Relaxed crystal structures

Ba2P (P63/mmc), relaxed in r2SCAN+rVV10:
{"group": "P6_3/mmc", "cell": {"a": 4.51, "c": 16.489}, "sites": [["P", "2b", 0, 0, 0.25], ["Ba", "4f", "1/3", "2/3", 0.1415]]}

K2Au (P63/mmc), relaxed in r2SCAN+rVV10:
{"group": "P6_3/mmc", "cell": {"a": 4.447, "c": 16.597}, "sites": [["Au", "2b", 0, 0, 0.25], ["K", "4f", "1/3", "2/3", 0.1265]]}

K2F (P63/mmc), relaxed in r2SCAN:
{"group": "P6_3/mmc", "cell": {"a": 3.9, "c": 14.607}, "sites": [["F", "2b", 0, 0, 0.25], ["K", "4f", "1/3", "2/3", 0.1406]]}

Rb2Na (P63/mmc), relaxed in r2SCAN+rVV10:
{"group": "P6_3/mmc", "cell": {"a": 4.754, "c": 22.173}, "sites": [["Na", "2b", 0, 0, 0.25], ["Rb", "4f", "1/3", "2/3", 0.0971]]}

Tl2S (P-3m1), relaxed in r2SCAN+rVV10:
{"group": "P-3m1", "cell": {"a": 4.176, "c": 5.959}, "sites": [["S", "1a", 0, 0, 0], ["Tl", "2d", "1/3", "2/3", 0.2748]]}

In2S (P63/mmc), relaxed in r2SCAN:
{"group": "P6_3/mmc", "cell": {"a": 3.949, "c": 11.534}, "sites": [["S", "2b", 0, 0, 0.25], ["In", "4f", "1/3", "2/3", 0.0997]]}

Tl2O (P63/mmc), relaxed in r2SCAN+rVV10:
{"group": "P6_3/mmc", "cell": {"a": 3.438, "c": 13.169}, "sites": [["O", "2b", 0, 0, 0.25], ["Tl", "4f", "1/3", "2/3", 0.1301]]}

PtTl2 (P63/mmc), relaxed in r2SCAN:
{"group": "P6_3/mmc", "cell": {"a": 3.799, "c": 12.308}, "sites": [["Pt", "2b", 0, 0, 0.25], ["Tl", "4f", "1/3", "2/3", 0.1072]]}
